Relaxed structures: amorphous Ge24As14Se62

A learned potential made each cell by melting and quenching, and DFT then relaxed it at 0 K.

A cell of the glass, with its volume free (14 As, 24 Ge and 62 Se atoms), relaxed in r2SCAN+rVV10:
100
Lattice="14.4669 0 0 0 14.4669 0 0 0 14.4669" pbc="T T T"
Se 3.809 5.683 0.246
Se 9.108 11.185 0.231
Ge 0.304 2.789 0.513
Se 2.538 12.455 0.529
As 4.866 11.64 0.583
Se 1.543 8.296 0.89
As 10.527 13.001 1.014
Se 2.387 1.832 1.137
Se 7.211 2.897 1.143
Se 7.505 6.781 1.123
Se 10.696 4.869 1.404
Se 13.557 11.291 1.472
Ge 13.803 8.928 1.551
Ge 8.383 4.777 1.996
Se 14.157 4.046 2.442
Se 7.12 13.015 2.748
Se 9.77 9.042 2.876
Ge 2.303 12.645 3.021
Ge 11.887 3.683 3.083
As 11.608 1.26 3.163
As 9.398 13.151 3.304
Ge 2.028 1.19 3.397
Se 6.013 8.992 3.487
Se 0.385 13.915 3.528
Se 9.288 1.083 3.605
Se 13.441 7.836 3.6
Se 2.51 10.447 3.621
Se 3.962 14.245 3.61
Se 4.645 5.514 3.759
Se 8.508 4.689 4.374
Ge 11.563 9.119 4.356
Ge 6.007 11.448 4.44
Ge 8.249 8.411 4.806
Se 1.911 3.009 4.885
Ge 6.25 4.357 5.02
Ge 4.744 7.561 4.979
Se 5.793 2.025 5.124
Se 12.299 11.281 5.087
Se 12.686 0.948 5.258
Se 11.971 4.666 5.272
Se 8.277 10.931 5.516
Se 2.519 7.909 5.615
Ge 2.088 10.358 6.094
Ge 3.73 2.357 6.269
Se 10.934 8.237 6.502
As 12.373 2.816 6.746
Se 4.408 11.209 6.715
Se 5.968 7.344 7.049
Ge 11.753 10.366 7.224
As 6.219 5.027 7.38
Se 3.172 0.405 7.493
Se 10.124 2.431 7.615
Se 3.897 4.269 7.685
Se 0.02 8.263 7.698
Ge 8.037 11.315 7.833
Se 7.166 13.509 7.929
Se 10.283 11.635 8.6
Se 12.538 5.66 8.663
Se 12.777 14.327 8.84
As 13.603 10.146 8.884
As 1.949 7.519 8.981
Ge 4.629 10.706 8.99
Se 6.866 9.796 9.24
As 10.591 0.798 9.363
Se 6.21 2.316 9.518
Se 0.656 2.839 9.453
As 2.344 1.13 9.618
Se 9.11 6.683 9.577
As 10.717 4.854 10.061
Se 2.948 9.418 10.122
Ge 6.67 13.308 10.245
Se 12.001 9.109 10.392
Ge 13.603 1.336 10.542
Ge 4.05 2.697 10.48
Se 4.432 12.578 10.509
Ge 13.062 6.985 10.562
Se 3.673 5.014 10.87
As 7.445 5.57 10.876
Se 0.883 7.084 11.139
Se 7.192 0.971 11.155
Se 11.505 2.125 11.242
Se 8.237 11.991 11.444
Se 11.758 5.78 12.098
Se 6.46 7.4 12.163
Se 0.455 10.747 12.419
Se 0.117 0.247 12.482
Se 8.875 4.476 12.566
Se 3.846 2.047 12.801
Ge 2.983 4.269 13.01
Se 0.611 4.299 13.171
As 6.78 3.557 13.366
Se 4.282 9.917 13.373
Ge 7.98 12.94 13.585
As 12.807 10.803 13.656
Se 5.655 13.542 13.832
Ge 6.065 5.857 13.939
Ge 2.035 10.178 14.053
Se 9.422 0.246 14.175
Se 13.244 1.085 14.204
Se 12.303 8.505 14.232

A cell of the glass, with its volume free (14 As, 24 Ge and 62 Se atoms), relaxed in r2SCAN+rVV10:
100
Lattice="14.4232 0 0 0 14.4232 0 0 0 14.4232" pbc="T T T"
Ge 3.072 6.616 0.047
Ge 13.516 5.822 0.082
Ge 10.503 12.964 0.204
Ge 5.949 2.171 0.759
Se 1.309 5.204 0.839
Se 1.181 0.84 1.006
Ge 11.086 9.194 1.055
Se 0.529 11.539 1.137
Se 10.626 0.674 1.203
Se 3.815 3.061 1.322
Se 6.592 0.016 1.519
Se 7.855 3.404 1.497
As 13.802 13.685 1.503
Se 3.952 10.601 1.657
Se 4.676 6.874 1.759
Se 12.471 4.744 1.939
Se 11.081 11.442 1.94
Ge 8.518 1.22 2.232
As 6.233 11.232 2.23
As 10.432 5.936 2.424
Ge 3.58 8.621 2.923
Se 1.241 8.285 3.003
Se 11.179 8.081 3.141
Ge 1.249 1.165 3.335
Se 7.412 9.4 3.286
Ge 0.636 10.586 3.276
Se 0.64 3.386 3.948
Se 13.863 14.132 3.857
Se 3.425 0.709 4.244
Se 5.511 12.208 4.327
Se 4.311 4.754 4.527
Se 13.021 10.419 4.481
Se 8.768 1.362 4.571
As 10.483 5.059 4.805
Se 1.905 11.6 5.036
As 8.454 13.391 4.976
Ge 6.053 10.048 5.125
Se 4.255 8.522 5.218
As 8.665 6.737 5.41
Ge 3.508 2.719 5.532
Se 12.514 5.987 5.706
Se 10.609 12.682 5.794
As 1.151 2.905 6.251
Ge 0.152 10.532 6.255
Ge 5.395 4.929 6.63
Se 7.754 4.977 6.808
Se 1.346 5.191 6.915
Se 9.75 8.195 6.937
Se 7.115 14.059 6.887
Se 13.536 0.042 7.18
Se 0.96 8.498 7.203
Se 5.12 2.657 7.308
Se 7.057 10.142 7.264
Ge 11.185 14.101 7.597
Se 10.036 1.735 7.685
Ge 11.414 6.692 7.706
Se 3.683 11.878 7.879
Ge 6.085 12.199 8.019
Se 13.323 11.283 8.127
Se 4.44 6.334 8.338
Se 2.586 1.01 8.507
As 2.786 4.636 8.767
Se 10.545 4.785 8.785
Ge 14.004 9.19 9.002
Ge 0.343 0.643 9.162
Se 13.646 2.656 9.74
Se 12.416 7.585 9.658
Se 10.555 13.245 9.728
Ge 3.041 13.373 9.656
Ge 9.387 0.898 9.845
As 8.712 5.943 9.887
Se 7.017 0.656 10.043
Se 4.954 9.486 9.996
Se 7.283 4.008 10.167
Se 1.418 5.892 10.444
As 6.773 12.705 10.373
Se 8.693 9.596 10.62
Se 0.836 13.259 10.65
Se 0.733 9.785 10.968
Ge 0.448 3.914 11.392
As 6.623 8.49 11.445
As 4.66 13.107 11.505
Se 10.263 2.164 11.626
As 4.006 10.689 11.861
Se 2.029 2.335 12.188
Se 9.418 5.815 12.199
As 8.388 3.622 12.292
Ge 0.574 7.771 12.281
Se 11.841 10.69 12.414
Se 12.938 4.421 12.647
Ge 9.438 10.44 12.674
Se 5.621 1.998 12.841
Se 4.411 5.581 12.784
Se 12.197 12.948 12.948
Se 5.864 9.913 13.234
Ge 3.774 3.402 13.366
Se 8.51 12.504 13.435
Se 2.347 8.663 13.657
Se 12.83 8.109 13.998
Se 9.009 8.813 14.368

A cell of the glass, with its volume free (14 As, 24 Ge and 62 Se atoms), relaxed in r2SCAN+rVV10:
100
Lattice="14.28 0 0 0 14.28 0 0 0 14.28" pbc="T T T"
Se 7.905 7.817 0.135
Se 14.047 8.702 0.217
As 5.217 12.741 0.647
Se 7.464 4.004 0.921
Se 2.68 10.517 0.892
As 6.921 0.252 0.952
Ge 12.834 6.881 1.003
Se 8.608 12.725 1.124
Se 11.036 3.062 1.173
Ge 12.098 9.935 1.153
As 5.324 2.941 1.33
As 5.763 7.392 1.251
Se 3.716 4.755 1.51
Se 0.099 5.244 1.66
Se 0.08 1.471 1.929
As 8.277 8.889 2.245
Ge 13.05 3.396 2.375
Se 5.909 9.526 2.383
Se 12.851 11.72 2.434
Se 11.37 7.942 2.5
As 2.353 12.044 2.719
Se 4.583 13.047 2.93
Ge 7.929 3.58 3.211
Se 5.692 2.891 3.743
Se 1.939 8.251 3.745
Se 9.326 1.788 3.922
Se 7.512 7.186 3.91
As 0.218 0.285 3.994
As 7.588 0.131 4.181
Se 9.044 5.429 4.223
Ge 13.372 9.98 4.215
Se 2.36 1.182 4.607
Se 12.349 3.793 4.585
As 2.621 10.427 4.624
Se 9.114 12.522 4.575
Se 2.957 4.854 5.29
Ge 13.193 1.794 5.555
Se 0.641 11.31 5.617
Se 11.409 10.614 5.717
Ge 2.459 7.164 5.834
Se 6.442 10.568 5.766
Se 13.223 7.188 5.915
Se 11.476 0.327 6.33
Se 6.903 0.183 6.531
Se 6.429 4.587 6.586
Se 4.607 7.795 6.637
Ge 7.842 12.283 6.559
As 1.92 0.899 6.937
Ge 11.827 8.767 7.053
Ge 4.153 4.226 7.238
Se 9.7 7.71 7.23
Se 0.276 2.653 7.305
Se 9.779 3.699 7.42
As 0.654 6.663 7.502
Ge 4.955 9.979 7.486
Se 3.157 11.547 7.665
Se 3.904 1.894 7.821
Ge 10.699 1.624 8.156
Se 8.963 11.508 8.527
Ge 7.687 4.15 8.564
Se 1.032 8.636 8.81
Se 13.35 11.832 9.025
Ge 13.093 9.413 9.117
Se 3.683 5.535 9.204
Ge 10.036 6.923 9.404
Se 8.981 0.655 9.464
Se 12.04 5.588 9.604
Se 5.8 9.452 9.644
Se 12.467 1.603 9.777
Ge 3.587 12.455 9.774
Se 6.421 2.562 9.873
Ge 7.091 11.405 9.999
Se 5.718 13.389 9.971
Se 8.018 5.913 10.131
Se 1.925 14.109 10.16
Ge 4.59 3.936 10.715
Ge 0.558 12.247 10.791
Se 10.037 8.679 11.016
As 0.7 3.907 11.064
Ge 10.603 1.086 11.162
Se 2.545 10.79 11.329
Ge 12.895 6.781 11.463
As 12.333 9.161 11.46
Se 2.745 2.835 11.85
Se 9.837 3.168 12.025
Se 0.832 6.153 12.019
Se 7.649 11.008 12.253
Se 10.95 13.404 12.45
Se 5.697 4.893 12.577
Se 7.325 0.661 12.889
Se 13.849 2.664 12.878
Se 14.147 12.477 13.054
Ge 8.693 13.006 13.077
Ge 11.732 3.668 13.297
Se 11.428 6.084 13.366
As 3.569 5.579 13.517
Ge 2.191 12.103 13.494
Se 4.097 7.895 13.839
Se 3.457 14.043 13.783
Se 10.451 10.341 13.926

A cell of the glass, with its volume free (14 As, 24 Ge and 62 Se atoms), relaxed in r2SCAN+rVV10:
100
Lattice="14.2647 0 0 0 14.2647 0 0 0 14.2647" pbc="T T T"
Se 12.266 0.826 0.2
Se 6.013 4.065 0.262
As 7.523 5.988 0.267
Se 4.63 1.246 0.804
Se 10.939 8.59 0.955
Se 10.172 12.004 0.971
Se 4.673 8.081 1.075
Se 6.325 11.439 1.08
As 0.588 13.13 1.081
Se 0.907 1.929 1.238
Ge 12.147 10.616 1.199
Se 8.228 0.863 1.434
Ge 7.539 3.121 1.816
Se 9.105 4.872 1.795
Se 13.84 6.032 1.895
Ge 3.032 2.251 2.219
Se 2.599 12.258 2.212
Se 3.257 4.613 2.415
Ge 5.841 9.668 2.442
As 6.13 0.434 2.599
Ge 12.422 7.826 2.637
Se 13.358 9.937 3.195
Se 7.733 8.392 3.289
Se 13.742 13.48 3.265
Se 11.647 2.991 3.358
Se 6.376 2.549 3.815
Ge 12.883 4.981 3.784
As 6.416 6.541 4.046
Ge 1.731 13.486 4.024
Se 2.286 7.555 4.26
Se 2.842 1.311 4.407
Se 11.386 6.709 4.448
Se 4.551 10.212 4.376
Se 9.011 12.092 4.402
Ge 2.285 5.229 4.497
Ge 4.509 7.943 5.055
As 10.541 10.477 5.178
Se 0.277 4.341 5.38
Se 5.925 13.201 5.383
Ge 11.553 2.419 5.666
Se 3.883 4.32 6.034
Se 7.858 6.304 5.973
Se 9.483 1.336 6.187
Se 13.365 1.099 6.325
Se 12.294 11.828 6.258
Se 1.842 12.595 6.252
As 7.87 12.424 6.513
As 7.097 4.17 6.769
As 5.306 0.731 6.862
Se 7.103 10.165 6.851
Se 11.284 4.322 7.118
As 9.312 9.345 7.117
Se 12.695 8.509 7.274
Se 4.395 8.004 7.459
Ge 9.23 3.235 7.639
Ge 3.343 13.786 7.732
Ge 11.925 13.969 7.738
Ge 4.238 5.697 7.934
Ge 12.572 10.738 8.513
As 1.247 7.081 8.622
Se 6.615 0.311 8.821
Se 3.996 11.741 8.804
Se 6.168 4.739 8.925
Se 14.1 13.169 8.893
Se 9.819 10.802 8.996
Se 2.419 1.215 9.162
Ge 12.048 7.652 9.314
Se 9.863 6.747 9.402
Se 2.655 5.446 9.678
Se 1.652 9.139 9.774
Se 13.652 5.888 9.858
Se 8.987 2.827 9.971
Ge 5.578 12.824 10.145
As 9.88 0.544 10.277
As 7.97 9.632 10.276
As 4.33 1.744 10.629
Se 12.066 1.658 10.57
Ge 13.31 13.889 10.989
Se 12.519 9.12 11.162
Se 7.17 11.594 11.432
Se 11.539 12.406 11.609
Ge 9.72 6.84 11.785
Se 4.771 7.528 11.771
Ge 2.695 8.568 11.843
Ge 13.478 7.136 12.02
Se 4.65 14.013 11.969
Se 3.187 3.036 12.326
Se 8.169 5.176 12.349
Se 1.05 14.027 12.251
Se 8.947 9.029 12.416
Se 8.968 0.616 12.562
Se 13.884 3.645 12.571
Ge 11.588 2.704 12.939
Se 11.638 5.951 12.949
Se 3.267 10.593 12.923
Ge 1.183 2.009 13.102
Se 1.216 7.158 13.203
As 5.375 9.439 13.455
Ge 10.751 13.588 13.547
Se 13.911 11.157 14.047

A cell of the glass, with its volume free (14 As, 24 Ge and 62 Se atoms), relaxed in r2SCAN+rVV10:
100
Lattice="14.4311 0 0 0 14.4311 0 0 0 14.4311" pbc="T T T"
Ge 5.166 5.058 0.259
As 11.581 0.271 0.378
Se 7.003 6.508 0.397
Se 4.753 12.925 0.446
Ge 2.735 14.08 0.455
Se 3.113 6.186 0.635
Ge 11.745 7.209 0.902
Se 10.475 5.203 0.994
As 12.084 3.44 1.326
Se 5.127 3.034 1.638
Se 12.324 12.799 1.638
As 2.571 2.989 1.759
Se 14.022 4.649 1.987
Se 5.18 9.776 2.05
Se 8.02 12.602 2.031
Ge 6.41 7.747 2.335
Se 2.387 0.767 2.573
Ge 3.201 6.112 3.017
Se 8.496 8.681 2.987
Ge 7.152 10.66 3.052
Se 12.065 7.869 3.154
Se 1.46 7.68 3.376
Se 10.014 0.883 3.696
Ge 11.575 13.521 3.809
Ge 13.044 5.767 3.863
Se 5.404 6.25 3.902
Se 0.442 11.417 3.884
Se 2.595 3.997 3.976
Ge 8.197 13.834 4.069
Se 6.247 0.661 4.564
Se 8.895 5.969 4.571
Se 11.815 3.971 4.799
Se 10.758 11.506 4.845
Se 13.188 0.315 5.146
As 0.523 6.49 5.276
Se 6.827 11.016 5.355
Ge 0.411 13.136 5.539
Se 2.696 13.914 5.711
Ge 0.639 10.101 5.849
As 8.749 12.355 5.935
As 8.651 4.05 6.035
As 7.659 7.298 6.172
Se 13.599 8.292 6.211
Se 2.859 9.447 6.306
Ge 6.236 0.619 6.942
Se 1.098 2.752 6.998
As 10.904 4.59 6.964
Se 9.711 8.077 7.25
Se 4.712 2.344 7.389
Ge 2.675 1.108 7.54
Se 7.141 5.319 7.453
Se 0.057 11.766 7.499
Se 11.454 2.436 7.78
Se 8.34 0.923 8.009
Se 5.814 12.946 7.997
Ge 3.013 12.325 8.068
Se 3.061 6.666 8.168
As 1.893 8.703 8.409
Se 6.407 9.522 8.488
Se 10.076 11.31 8.895
Ge 8.74 9.299 9.007
Se 13.756 5.258 9.166
Ge 0.755 3.437 9.287
Se 2.432 14.282 9.501
As 7.652 13.59 9.577
Ge 12.132 3.335 9.989
Se 3.084 10.109 10.011
Se 8.23 3.675 10.224
Se 14.024 1.712 10.335
Se 2.864 3.754 10.451
Ge 3.04 6.111 10.476
Ge 5.246 9.245 10.579
Se 10.392 0.58 10.82
Se 12.229 8.947 10.916
Ge 11.165 11.057 11.001
Se 8.411 8.469 11.201
Se 5.172 6.905 11.257
Se 12.87 12.645 11.419
Se 6.592 0.323 11.517
Ge 8.477 1.761 11.579
Se 10.93 5.579 11.603
Se 1.627 7.431 11.867
Ge 10.511 7.87 12.133
Se 5.798 10.87 12.151
As 8.686 4.891 12.268
As 13.958 6.297 12.286
Se 1.98 12.017 12.345
Se 5.378 3.959 12.619
Se 9.59 11.639 12.687
Ge 11.031 13.542 12.652
Se 0.413 4.229 13.185
Se 2.877 1.446 13.279
As 12.711 3.151 13.331
Se 8.982 2.854 13.626
Ge 3.749 10.838 13.679
As 5.187 1.776 13.754
Se 13.674 0.984 13.863
Se 13.84 7.662 14.331
Se 10.091 8.615 14.356
Se 0.963 12.586 14.38

A cell of the glass, with its volume free (14 As, 24 Ge and 62 Se atoms), relaxed in r2SCAN+rVV10:
100
Lattice="14.4439 0 0 0 14.4439 0 0 0 14.4439" pbc="T T T"
Se 11.307 5.473 0.115
As 7.347 4.931 0.16
Se 2.363 0.431 0.37
Se 9.071 1.015 0.494
Se 14.063 3.031 0.536
Se 2.197 6.9 0.522
Se 11.396 1.882 0.588
As 2.12 10.894 1.035
Se 8.171 7.061 1.095
As 14.347 6.986 1.332
Se 11.186 12.476 1.489
As 4.227 12.149 1.608
Se 0.323 12.387 1.729
Se 5.841 1.936 1.871
Ge 7.577 10.855 2.017
Ge 3.492 1.626 2.106
Se 5.344 10.044 2.122
Ge 9.479 13.959 2.243
Se 2.416 3.693 2.59
Se 7.338 13.075 2.758
Se 1.917 9.551 3.046
Se 9.99 3.534 3.28
Ge 10.929 11.169 3.429
Se 6.004 5.31 3.462
Se 9.057 9.68 3.474
Ge 0.122 10.969 3.619
Se 13.492 1.424 3.746
Se 12.64 9.564 3.654
Se 2.71 0.389 3.993
As 5.891 2.982 4.047
Ge 1.266 2.269 4.133
Se 13.167 5.278 4.112
As 10.499 0.32 4.366
Ge 12.065 3.23 4.482
Ge 8.249 2.947 4.818
Se 1.603 6.96 4.788
Se 10.986 12.611 5.335
Se 6.979 8.067 5.42
Se 8.542 0.761 5.67
Se 0.432 12.037 5.737
Ge 0.405 5.256 5.82
Ge 6.331 5.826 5.783
Ge 3.569 7.729 6.131
As 2.57 11.013 6.233
Se 1.423 3.172 6.283
Se 10.775 6.802 6.344
Se 11.634 2.859 6.775
Se 7.867 4.292 6.751
Se 4.319 5.542 6.956
Se 3.692 13.038 6.957
Se 7.509 12.46 7.124
Ge 11.842 5.075 7.577
As 7.462 9.147 7.56
Se 14.069 5.72 8.01
Se 1.869 8.137 8.196
Ge 5.458 12.017 8.2
Se 5.23 9.647 8.378
Se 2.089 10.487 8.549
Ge 10.058 7.274 8.57
Se 10.856 0.628 8.921
Se 14.442 1.375 8.86
Se 3.81 1.706 8.9
As 9.155 12.239 8.874
Se 7.737 7.232 8.977
Se 11.391 9.208 9.023
Se 7.563 1.464 9.238
Se 13.7 12.237 9.644
Se 10.77 5.305 9.674
Ge 12.882 0 10.039
Ge 5.545 0.726 10.211
Ge 1.917 1.16 10.272
Se 4.496 5.985 10.312
As 9.029 14.282 10.326
Ge 2.63 7.452 10.422
Se 8.105 10.716 10.437
Se 5.58 12.8 10.438
Ge 10.255 9.87 10.989
Se 0.686 6.446 11.335
Se 2.176 13.509 11.384
Se 12.333 3.249 11.659
Se 1.728 2.854 11.903
Se 2.769 9.342 11.871
As 13.515 11.981 12.038
Se 11.09 11.816 12.137
Se 7.679 5.094 12.203
Ge 5.661 6.354 12.352
Se 10.089 7.96 12.35
Se 5.343 1.444 12.468
As 12.757 14.395 12.483
Se 6.084 8.662 12.622
Ge 14.106 2.062 12.785
Ge 1.229 7.96 13.079
Ge 3.781 14.197 13.052
As 10.657 3.466 13.377
Ge 8.193 8.535 13.695
Se 4.849 12.179 13.697
As 13.617 5.269 14.056
Se 13.749 8.766 14.194
Se 8.464 10.823 14.269
Se 4.962 5.263 14.358
